Relaxed surfaces of Ti5Mg5La6O24 (P-1)

Miller indices refer to the conventional cell with roughly a = 7.8 Å, b = 7.8 Å, c = 7.8 Å, alpha = 90.0°, beta = 90.0°, gamma = 89.3°. A slab's termination, or an adsorbate's site, needn't be the most stable one. Unless it was free, the lattice is the bulk crystal's, which may come from another functional.

A (010) slab (12 La, 10 Mg, 48 O and 10 Ti atoms), relaxed in r2SCAN with the first 33 atoms held:
80
Lattice="7.829 0 0 0.0182 7.8509 0 0 0 30.9441" pbc="T T F"
Mg 2.59 5.962 12.136
O 2.142 4.396 13.391
O 4.389 5.902 13.415
O 2.004 7.456 13.405
O 0.532 1.949 13.651
Ti 0.095 0.062 13.753
Mg 4.009 0.062 13.753
Mg 0.104 3.987 13.753
Ti 4.018 3.987 13.753
O 7.505 6.026 13.856
O 6.032 0.519 14.101
O 3.648 2.073 14.091
O 5.895 3.579 14.116
Mg 5.446 2.013 15.37
O 3.777 4.379 15.641
La 1.984 5.937 15.6
La 5.864 5.921 15.574
O 0.451 0.08 15.703
O 0.465 4.014 15.738
La 2.005 2.092 15.836
O 3.84 7.474 15.755
O 4.355 1.943 17.081
O 6.065 4.424 17.435
O 6.029 7.528 17.468
Ti 0.126 0.083 17.63
Ti 4.041 0.083 17.63
O 7.64 2.01 17.625
Ti 0.135 4.008 17.63
Mg 4.05 4.008 17.63
O 0.459 6.006 17.635
O 2.07 0.488 17.793
O 2.035 3.593 17.826
O 3.745 6.073 18.18
O 3.805 4.451 7.831
La 5.6 5.806 7.898
O 0.4 4.048 7.961
O 3.815 7.409 7.987
O 0.457 7.845 7.975
La 1.978 2.064 8.21
La 2.029 5.875 8.36
O 4.03 1.927 9.483
O 5.962 4.438 9.675
O 5.931 7.458 9.675
Ti 0.011 0.035 9.762
Ti 7.804 3.902 9.829
Ti 4.025 0.129 9.851
O 7.616 2 9.865
Mg 4.006 3.933 9.886
O 1.974 0.424 10.028
O 1.951 3.605 10.012
O 0.329 5.983 10.022
O 3.591 6.006 10.371
La 6.07 5.919 11.699
O 7.524 0.079 11.835
O 4.229 0.44 11.758
O 7.541 3.944 11.759
La 2.178 2.036 11.916
O 4.251 3.584 11.872
La 6.072 2.028 11.996
La 6.057 2.084 19.346
O 4.305 0.546 19.515
O 7.593 3.969 19.509
La 5.908 5.924 19.472
O 7.565 0.131 19.553
O 4.38 3.719 19.652
La 2.153 2.101 19.865
Mg 2.195 5.989 20.61
O 4.122 5.943 21.242
O 2.03 0.072 21.253
O 2.204 4.074 21.308
O 0.22 6.037 21.308
Ti 0.081 0.006 21.376
Mg 4.108 0.101 21.509
O 0.055 2.025 21.513
Ti 4.153 4.027 21.456
Mg 0.127 4.073 21.475
O 4.131 2.124 21.864
O 6.129 0.158 22.026
O 5.971 3.979 22.027
Mg 6.059 2.066 22.429
